Relaxed structures from a DFT study of CH3 adsorbed on Al/Co-terminated CoAl(110)

They can include metastable forms and reference structures, such as a clean host or a free molecule. Learned potentials proposed many of the starting structures, and made any amorphous part.

A slab (Al32CCo32H3), relaxed in rev-vdW-DF2 with the first 32 atoms held:
68
Lattice="9.8332 0 0 -3.2777 9.2708 0 0 0 22.5" pbc="T T F"
Al 0 0 6
Co 2.458 0 6
Al 4.917 0 6
Co 7.375 0 6
Co -0.819 2.318 6
Al 1.639 2.318 6
Co 4.097 2.318 6
Al 6.555 2.318 6
Al -1.639 4.635 6
Co 0.819 4.635 6
Al 3.278 4.635 6
Co 5.736 4.635 6
Co -2.458 6.953 6
Al 0 6.953 6
Co 2.458 6.953 6
Al 4.917 6.953 6
Co 0.819 1.159 8.007
Al 3.278 1.159 8.007
Co 5.736 1.159 8.007
Al 8.194 1.159 8.007
Al 0 3.477 8.007
Co 2.458 3.477 8.007
Al 4.917 3.477 8.007
Co 7.375 3.477 8.007
Co -0.819 5.794 8.007
Al 1.639 5.794 8.007
Co 4.097 5.794 8.007
Al 6.555 5.794 8.007
Al -1.639 8.112 8.007
Co 0.819 8.112 8.007
Al 3.278 8.112 8.007
Co 5.736 8.112 8.007
Co 2.45 0.002 9.996
Al 4.904 0.009 10.015
Co -0.814 2.308 9.996
Al 1.64 2.317 10.014
Co 4.093 2.325 9.996
Al 6.556 2.314 10.002
Al -1.626 4.626 10.017
Co 0.83 4.634 9.996
Al 3.286 4.646 10.05
Co 5.731 4.635 10.001
Co -2.46 6.958 10.001
Al 0.003 6.954 10.001
Co 2.466 6.957 10.002
Al 4.92 6.951 10.019
Co 4.096 9.262 10.002
Al 6.548 9.259 10.05
Co 5.756 1.179 11.926
Co 7.379 3.427 11.933
Co -0.771 5.807 11.933
Co 0.807 8.086 11.926
Co 0.838 1.173 11.952
Co 2.452 3.454 11.952
Co 4.191 5.846 12.031
Co 5.719 8.006 12.032
Al 3.303 1.141 12.136
Al 8.212 1.128 12.116
Al -0.007 3.482 12.135
Al 4.914 3.48 12.134
Al 6.657 5.723 12.063
Al 1.674 5.788 12.116
Al -1.643 8.113 12.134
Al 3.222 8.151 12.098
C 4.49 7.256 13.643
H 4.449 6.189 13.996
H 5.482 7.653 13.992
H 3.73 7.794 14.247

A slab (Al32CCo32H3), relaxed in rev-vdW-DF2 with the first 32 atoms held:
68
Lattice="9.8332 0 0 -3.2777 9.2708 0 0 0 22.5" pbc="T T F"
Al 0 0 6
Co 2.458 0 6
Al 4.917 0 6
Co 7.375 0 6
Co -0.819 2.318 6
Al 1.639 2.318 6
Co 4.097 2.318 6
Al 6.555 2.318 6
Al -1.639 4.635 6
Co 0.819 4.635 6
Al 3.278 4.635 6
Co 5.736 4.635 6
Co -2.458 6.953 6
Al 0 6.953 6
Co 2.458 6.953 6
Al 4.917 6.953 6
Co 0.819 1.159 8.007
Al 3.278 1.159 8.007
Co 5.736 1.159 8.007
Al 8.194 1.159 8.007
Al 0 3.477 8.007
Co 2.458 3.477 8.007
Al 4.917 3.477 8.007
Co 7.375 3.477 8.007
Co -0.819 5.794 8.007
Al 1.639 5.794 8.007
Co 4.097 5.794 8.007
Al 6.555 5.794 8.007
Al -1.639 8.112 8.007
Co 0.819 8.112 8.007
Al 3.278 8.112 8.007
Co 5.736 8.112 8.007
Al 0.004 0.005 10.012
Al 4.916 0.002 10.02
Co 7.375 0.003 9.996
Co -0.817 2.316 9.991
Al 1.635 2.313 10.012
Co 4.094 2.322 9.998
Al 6.557 2.316 10.008
Al -1.637 4.635 10.008
Co 0.817 4.635 9.997
Al 3.278 4.64 10.039
Co 5.733 4.638 9.999
Co 2.473 6.943 10.012
Al -0.003 6.953 10.02
Al 4.913 6.951 10.039
Co 7.369 6.954 9.999
Co -0.817 9.269 9.999
Co 0.815 1.162 11.944
Co 5.729 1.188 11.942
Co 2.427 3.455 11.931
Co 7.361 3.486 11.915
Co -0.85 5.792 11.943
Co 0.814 8.115 11.939
Co 5.745 8.15 11.929
Co 4.08 5.81 12.04
Al 3.275 1.157 12.145
Al 8.189 1.181 12.142
Al -0.022 3.474 12.142
Al 4.91 3.5 12.114
Al 1.607 5.793 12.113
Al 6.529 5.791 12.118
Al -1.639 8.115 12.145
Al 3.268 8.144 12.111
C 4.74 5.365 13.951
H 4.681 4.332 14.345
H 5.701 5.757 14.338
H 3.949 5.937 14.463
